Relaxed structures: Al3Pd on amorphous SiO2

The learned potential PET-MAD made the oxide and the electrode by melting and quenching. DFT then relaxed the atoms toward forces of 0.1 eV/Å.

A periodic stack of oxide and electrode (Al56O68Pd19Si34), relaxed in r2SCAN:
177
Lattice="10.5 0 0 0 10.5 0 0 0 25.2469" pbc="T T T"
O 8.469 2.329 0.397
Si 6.125 4.622 0.353
Si 3.34 5.645 0.574
O 4.965 9.35 0.557
O 2.51 4.244 0.692
O 7.53 9.54 0.716
Si 3.646 10.302 0.815
O 0.221 5.284 0.986
O 4.851 5.334 0.974
O 8.719 6.893 0.964
Si 10.341 6.856 0.952
O 2.41 9.291 1.063
O 0.42 2.571 1.182
Si 1.107 4.029 1.481
O 7.29 4.589 1.477
Si 9.443 2.029 1.654
O 2.821 6.702 1.653
O 3.72 0.867 2.039
Si 7.929 5.963 2.037
O 9.325 0.437 2.06
O 0.565 7.751 2.112
Si 2.167 8.096 2.122
Si 7.857 10.175 2.184
O 6.869 0.913 2.513
O 6.713 6.787 2.681
O 8.962 2.972 2.866
O 1.291 4.069 3.083
O 9.096 5.73 3.123
O 5.189 2.774 3.268
O 7.625 9.105 3.399
Si 3.993 1.615 3.467
O 2.91 8.598 3.465
Si 6.307 1.671 3.829
Si 6.855 7.753 3.969
O 2.614 2.088 4.171
O 5.054 0.741 4.424
Si 1.421 3.182 4.436
Si 8.945 2.967 4.484
O 5.335 7.892 4.517
Si 9.114 5.922 4.728
Si 3.69 7.939 4.749
O 7.565 2.094 4.793
O 10.48 2.46 4.828
O 2.912 6.494 4.884
O 7.919 7.025 5.021
O 8.727 4.402 5.221
O 0.117 6.31 5.186
O 1.775 4.249 5.59
Si 1.642 5.893 5.766
O 3.438 8.819 6.048
Al 3.63 8.601 7.747
Al 1.862 6.554 8.098
Al 7.951 9.81 8.078
Al 5.906 1.215 8.28
Al 3.874 3.021 8.506
Al 5.176 6.673 8.774
Al 9.86 7.89 8.824
Al 1.008 2.169 8.917
Al 8.535 2.244 8.89
Al 10.183 4.77 8.887
Al 7.608 5.311 8.862
Al 3.268 0.474 8.987
Pd 5.565 9.384 9.146
Pd 1.642 8.868 9.368
Pd 9.908 0.257 9.487
Pd 2.047 4.407 9.497
Al 7.393 7.837 9.905
Al 6.166 3.241 9.952
Al 7.369 0.099 10.588
Al 1.48 6.672 10.675
Al 4.025 5.257 10.756
Pd 4.981 1.065 10.908
Pd 8.547 3.854 10.943
Al 3.646 9.163 10.995
Al 1.428 0.341 11.104
Al 2.995 2.6 11.108
Al 9.298 6.326 11.149
Pd 5.295 7.396 11.314
Al 9.61 9.11 11.421
Al 0.515 4.083 11.567
Al 9.587 1.628 11.688
Al 6.711 5.389 11.835
Pd 5.074 3.567 12.332
Al 7.041 2.147 12.406
Pd 1.537 8.642 12.369
Al 7.239 7.849 12.896
Pd 1.31 2.086 13.028
Al 5.479 9.929 12.967
Al 3.452 7.113 13.053
Pd 8.03 10.475 13.13
Al 2.844 4.301 13.229
Al 0.728 6.232 13.208
Pd 8.72 5.42 13.399
Al 0.068 0.036 13.788
Pd 9.573 8.158 13.804
Al 2.824 10.433 13.855
Al 4.577 1.972 14.115
Al 10.328 3.761 14.325
Al 6.47 4.27 14.361
Al 5.248 6.677 14.941
Al 1.43 8.267 14.888
Al 7.625 1.541 15.11
Pd 6.622 8.922 15.22
Al 2.117 2.69 15.278
Al 8.066 6.728 15.403
Al 2.516 5.611 15.519
Pd 0.07 6.179 15.656
Al 8.923 9.779 15.843
Pd 8.419 3.819 15.927
Al 4.117 8.907 16.129
Pd 5.694 2.55 16.281
Al 9.79 1.74 16.62
Al 3.765 0.995 16.673
Al 1.211 10.175 16.722
Al 6.17 4.915 16.967
Al 6.309 0.2 17.062
Al 0.396 4.108 17.088
Al 3.656 3.817 17.226
Pd 4.151 6.445 17.225
Al 1.966 7.599 17.439
Al 6.484 7.639 17.399
Pd 1.637 1.999 17.495
Al 9.817 7.951 17.453
Al 8.664 5.552 17.801
O 6.798 0.204 18.744
Al 0.509 5.955 18.817
O 8.948 1.411 19.6
O 1.294 1.481 19.915
Si 6.383 7.92 19.858
Si 7.377 1.034 19.965
O 5.875 6.373 20.084
O 3.953 2.034 20.18
O 6.558 2.42 20.241
Si 10.251 1.57 20.516
O 0.916 5.377 20.574
O 5.42 8.951 20.82
Si 2.576 1.697 20.934
Si 5.181 2.711 21.021
O 7.631 8.158 21.001
O 10.138 3.062 21.22
O 4.9 4.287 21.197
O 7.3 0.24 21.399
Si 5.795 5.599 21.481
O 10.261 0.351 21.555
Si 0.873 3.999 21.631
O 2.17 3.066 21.744
O 2.728 6.779 21.828
Si 6.716 9.275 21.806
O 2.826 0.471 21.937
Si 1.205 6.366 21.926
O 7.257 5.101 21.986
O 0.277 7.636 22.152
O 5.091 2.07 22.519
O 5.153 6.616 22.58
O 0.89 5.055 22.875
Si 10.286 0.136 23.144
Si 3.721 7.17 23.055
O 7.522 2.339 23.209
O 8.654 6.835 23.34
O 3.53 8.764 23.275
Si 7.963 5.406 23.409
O 6.481 9.117 23.427
Si 2.76 10.193 23.355
Si 9.84 7.875 23.48
O 9.283 9.404 23.489
O 1.186 10.044 23.65
O 10.01 1.613 23.749
Si 6.041 2.125 23.817
O 9.032 4.241 23.844
Si 8.815 2.65 24.106
O 3.256 6.331 24.354
O 6.768 5.56 24.464
O 3.349 0.524 24.62
O 6.07 0.81 24.69
O 0.25 7.514 24.767
O 5.647 3.27 24.879
Si 6.292 9.751 24.931

A periodic stack of oxide and electrode (Al56O68Pd19Si34), relaxed in r2SCAN:
177
Lattice="10.5 0 0 0 10.5 0 0 0 26.9307" pbc="T T T"
O 6.646 7.054 0.228
O 5.061 4.929 0.485
Si 3.27 8.045 0.552
Si 4.939 3.362 0.856
O 9.13 3.531 0.941
O 6.461 2.807 0.963
Si 0.018 4.392 1.038
O 7.001 9.555 1.131
Si 5.626 6.27 1.19
O 1.346 3.513 1.349
O 4.376 7.265 1.45
O 2.5 9.079 1.521
Si 7.899 2.798 1.72
O 8.325 1.254 1.917
O 2.2 1.181 2.019
O 3.969 3.222 2.158
Si 2.408 2.756 2.302
O 10.298 5.432 2.258
Si 7.732 10.315 2.347
O 6.458 5.851 2.525
Si 2.28 10.196 2.647
O 8.929 9.365 2.847
O 7.608 3.524 3.151
O 0.934 9.841 3.445
O 6.665 0.054 3.539
Si 7.172 4.986 3.697
O 3.483 10.235 3.732
O 2.086 3.124 3.845
Si 10.1 5.909 3.784
O 10.422 7.471 3.872
Si 10.122 9.031 3.873
O 8.547 5.668 4.236
O 4.609 7.092 4.481
O 0.715 5.2 4.725
O 6.04 4.85 4.883
O 10.293 1.516 4.965
Si 6.477 0.014 5.14
Si 1.907 4.175 5.057
Si 3.625 0.021 5.314
Si 4.735 5.694 5.328
O 3.359 4.863 5.387
O 9.675 9.477 5.376
O 5.074 0.756 5.518
O 6.309 8.937 5.578
O 7.785 0.726 5.816
Si 4.956 8.071 5.762
Si 9.383 0.48 5.886
O 2.353 0.821 5.884
Si 1.003 1.674 6.085
O 3.724 9.068 6.053
O 1.407 3.22 6.286
O 5.089 6.664 6.724
O 10.451 0.872 7.18
Al 1.682 6.588 8.599
Al 5.285 6.866 8.718
Al 7.6 0.409 8.92
Al 2.455 4.111 8.894
Al 10.296 0.611 9.17
Al 5.071 1.148 9.165
Al 3.293 8.559 9.184
Al 7.078 2.995 9.303
Al 2.474 1.517 9.65
Pd 5.716 9.27 9.577
Al 0.303 3.159 9.867
Al 7.615 7.606 9.98
Al 10.24 7.733 9.99
Al 4.682 3.455 10.335
Al 8.829 4.939 10.338
Pd 6.439 5.27 10.254
Pd 3.64 5.794 10.3
Pd 1.463 9.77 10.465
Pd 0.665 5.431 10.833
Pd 8.835 9.724 10.84
Pd 8.871 2.146 10.872
Al 3.909 10.174 11.2
Al 6.626 0.557 11.441
Al 5.123 7.598 11.415
Al 2.111 7.439 11.458
Al 2.405 3.65 11.652
Al 0.885 1.258 11.96
Al 7.01 3.359 12.18
Al 7.389 5.954 12.498
Al 0.197 9.191 12.59
Al 4.462 5.243 12.749
Al 4.33 2.027 12.826
Al 10.207 3.692 12.778
Al 10.063 6.544 12.909
Al 7.957 8.553 12.875
Al 8.824 0.83 13.024
Pd 2.56 10.015 13.314
Pd 1.812 5.405 13.433
Al 5.203 9.893 13.73
Al 3.248 7.443 13.848
Pd 5.877 7.448 13.811
Pd 6.572 1.592 13.871
Pd 2.093 2.479 13.908
Pd 6.178 4.596 14.523
Al 0.416 0.622 14.616
Al 8.376 3.379 14.782
Pd 9.739 8.563 14.791
Al 8.154 6.385 15.043
Al 3.283 0.74 15.445
Al 3.257 4.716 15.356
Al 0.478 3.409 15.475
Al 0.533 6.418 15.492
Al 7.178 8.743 15.627
Al 8.244 0.767 15.73
Pd 3.94 8.78 15.709
Al 5.203 2.678 15.875
Al 5.311 6.476 16.04
Al 1.536 9.036 15.979
Pd 5.816 0.215 16.273
Pd 9.298 4.953 16.759
Pd 2.8 2.826 16.886
Al 2.932 6.89 17.11
Al 6.895 4.427 17.211
Al 9.761 9.526 17.18
Al 1.066 1.059 17.355
Al 9.27 2.525 17.543
Al 1.16 4.804 17.602
Al 7.612 7.016 17.702
Al 4.057 0.816 18.115
Al 6.778 1.745 18.136
Al 4.905 8.662 18.107
Al 7.368 9.681 18.241
Pd 5.305 6.107 18.447
Al 4.832 3.384 18.546
Al 3.117 5.162 19.117
O 10.295 7.328 19.84
O 0.659 1.927 20.508
O 0.114 4.688 20.74
O 1.384 9.683 20.787
Si 0.324 8.43 20.975
Si 10.12 6.192 21.064
Si 1.301 0.713 21.427
Si 0.04 3.187 21.369
O 9.458 9.116 21.527
O 8.998 2.843 21.621
O 8.615 6.102 21.687
O 2.642 1.437 22.038
O 0.603 7.152 22.025
O 6.428 2.686 22.241
O 3.501 6.754 22.346
O 8.08 0.501 22.547
Si 7.927 2.088 22.541
O 6.297 7.268 22.497
O 0.267 0.534 22.684
O 0.889 3.244 22.764
O 3.315 4.124 22.764
Si 9.418 10.139 22.767
Si 7.59 6.363 22.917
Si 2.425 2.767 22.995
Si 4.822 7.319 23.17
O 6.927 5.018 23.49
Si 3.261 5.576 23.504
Si 6.55 3.488 23.688
O 4.56 8.807 23.737
O 7.929 2.677 24.091
O 8.401 7.031 24.141
O 9.439 9.437 24.198
O 4.591 6.139 24.327
O 2.792 2.29 24.497
O 2.021 5.576 24.549
O 5.294 3.2 24.628
O 4.753 0.595 24.989
Si 9.355 8.031 24.967
Si 4.241 2.101 25.182
O 0.317 7.418 25.181
Si 4.899 9.506 25.152
O 6.423 9.146 25.548
Si 1.245 6.265 25.801
O 3.931 8.932 26.309
O 8.748 8.35 26.434
O 0.322 5.181 26.589
O 4.112 2.465 26.738
Si 7.199 8.533 26.824
O 2.27 6.945 26.855

A periodic stack of oxide and electrode (Al56O68Pd19Si34), relaxed in r2SCAN:
177
Lattice="10.5 0 0 0 10.5 0 0 0 27.846" pbc="T T T"
O 5.495 2.095 0.085
O 8.542 9.091 0.597
Si 9.936 8.266 0.809
O 3.38 0.965 1.096
Si 7.077 9.557 1.084
O 0.37 9.356 1.503
Si 6.09 1.98 1.579
O 6.911 0.589 1.707
O 10.128 6.917 1.729
O 6.708 3.429 2.102
O 6.784 8.388 2.138
O 1.253 1.051 2.339
O 4.425 5.037 2.433
O 2.258 6.713 2.356
Si 2.852 1.367 2.598
O 4.795 2.265 2.656
Si 0.312 10.35 2.744
Si 0.712 6.331 2.81
Si 5.348 3.824 2.986
O 0.661 4.714 2.966
Si 3.639 6.313 3.124
O 9.345 0.426 3.213
O 2.467 2.822 3.299
O 4.716 7.503 3.32
O 3.415 0.225 3.642
Si 6.24 7.995 3.569
Si 1.098 3.474 3.93
O 0.891 9.572 4.036
O 10.224 2.652 4.236
O 0.322 6.91 4.273
O 7.149 6.885 4.355
O 5.605 4.107 4.536
O 6.403 9.341 4.464
Si 9.275 1.368 4.557
O 3.154 5.958 4.608
O 7.721 1.745 4.946
Si 3.711 0.187 5.237
O 4.848 1.375 5.373
O 1.655 3.924 5.398
Si 0.793 9.994 5.592
O 10.028 0.524 5.753
O 2.223 0.235 5.949
Si 6.385 1.597 5.917
Si 2.556 5.174 5.871
Si 0.199 7.062 5.878
Si 7.5 6.762 5.959
O 4.433 9.412 5.997
Si 5.549 4.355 6.146
Si 6.069 9.35 6.061
O 9.115 6.679 6.231
O 0.482 8.597 6.361
O 6.642 5.496 6.513
O 3.986 4.684 6.588
O 1.419 6.165 6.557
O 6.663 0.209 6.741
O 6.804 8.059 6.696
O 6.191 2.975 6.766
Al 2.401 0.508 8.934
Al 3.175 5.659 9.347
Al 10.367 0.414 9.433
Al 6.653 2.682 9.591
Al 7.795 0.377 9.664
Al 3.348 2.821 9.791
Al 3.427 8.827 9.87
Al 5.009 0.602 10.025
Al 5.539 4.793 10.136
Al 9.287 2.767 10.322
Pd 8.945 8.797 10.345
Al 1.031 4.628 10.43
Al 6.241 8.858 10.458
Al 7.48 6.595 10.903
Pd 4.736 6.928 10.953
Al 0.998 9.306 11.275
Al 2.248 6.916 11.525
Pd 2.987 0.454 11.565
Al 1.218 2.19 11.595
Pd 7.408 4.059 11.713
Al 10.066 7.04 11.696
Al 3.403 4.508 11.938
Al 5.126 2.517 12.045
Pd 9.804 0.575 12.145
Al 7.591 1.58 12.263
Al 9.831 4.499 12.451
Al 7.983 9.154 12.568
Pd 5.581 10.395 12.643
Al 3.386 8.948 13.133
Al 5.816 7.759 13.215
Pd 8.046 6.452 13.375
Al 5.862 5.04 13.573
Pd 1.218 7.843 13.621
Pd 3.651 6.362 13.707
Al 3.504 1.087 13.89
Al 1.675 4.249 14.031
Al 1 10.32 13.988
Al 10.277 2.271 14.057
Pd 4.058 3.462 14.2
Al 8.188 3.907 14.346
Al 8.549 0.192 14.618
Al 6.283 1.836 14.58
Al 9.61 8.102 14.721
Pd 10.192 5.603 14.864
Al 5.106 9.95 15.175
Pd 7.219 8.53 15.323
Pd 1.918 1.989 15.55
Al 1.825 6.651 15.687
Al 4.793 7.399 15.78
Pd 2.757 9.124 15.821
Al 7.802 6.107 15.928
Pd 6.29 3.942 16.02
Pd 8.481 2.18 16.177
Al 3.937 4.905 16.201
Al 10.441 0.675 16.424
Al 4.379 2.031 16.398
Al 0.24 3.706 16.448
Al 6.733 10.454 17.184
Al 8.964 8.648 17.378
Al 2.396 0.389 17.593
Al 10.025 6.055 17.68
Pd 1.982 5.415 17.85
Al 6.595 7.758 17.906
Al 4.389 9.225 18.038
Al 6.739 2.478 18.143
Al 2.375 2.998 18.104
Al 1.967 7.92 18.128
Al 6.981 5.136 18.284
Pd 4.673 3.9 18.394
Al 4.274 6.453 18.415
Pd 0.347 9.749 18.422
Al 9.193 3.373 18.567
Al 8.633 0.588 18.934
Al 4.534 1.304 19
Al 0.623 1.575 19.332
O 8.268 0.246 20.609
Si 0.792 9.527 20.665
O 0.895 0.767 21.058
O 7.505 8.288 21.239
O 2.208 9.071 21.346
Si 8.495 9.555 21.629
O 10.062 9.062 21.654
O 5.846 6.213 21.839
O 3.285 6.7 21.765
O 4.892 8.701 21.822
Si 6.236 7.786 22.093
Si 3.335 8.285 22.146
O 1.64 2.904 22.205
O 3.915 4.259 22.401
Si 1.116 1.416 22.533
Si 4.421 5.787 22.5
Si 2.533 3.866 23.155
O 8.109 9.974 23.163
O 2.067 0.527 23.543
O 10.338 1.278 23.564
O 1.673 5.177 23.587
O 6.626 7.912 23.667
O 3.089 8.381 23.757
O 4.498 6.209 24.081
Si 7.457 9.113 24.359
O 2.864 3.066 24.517
Si 0.836 0.509 24.665
O 0.083 6.766 24.925
Si 3.7 7.38 24.887
Si 1.318 5.721 25.085
O 0.459 9.534 25.17
O 6.427 10.003 25.239
O 8.593 8.472 25.316
Si 10.147 8.181 25.613
O 2.532 6.608 25.704
O 1.105 1.582 25.861
Si 2.001 2.955 25.888
O 4.561 8.246 25.935
O 1.145 4.354 26
Si 5.279 9.641 26.324
O 4.188 0.344 26.472
O 3.078 2.755 27.068
O 10.426 7.914 27.175
Si 4.002 1.528 27.571
O 6 9.45 27.751
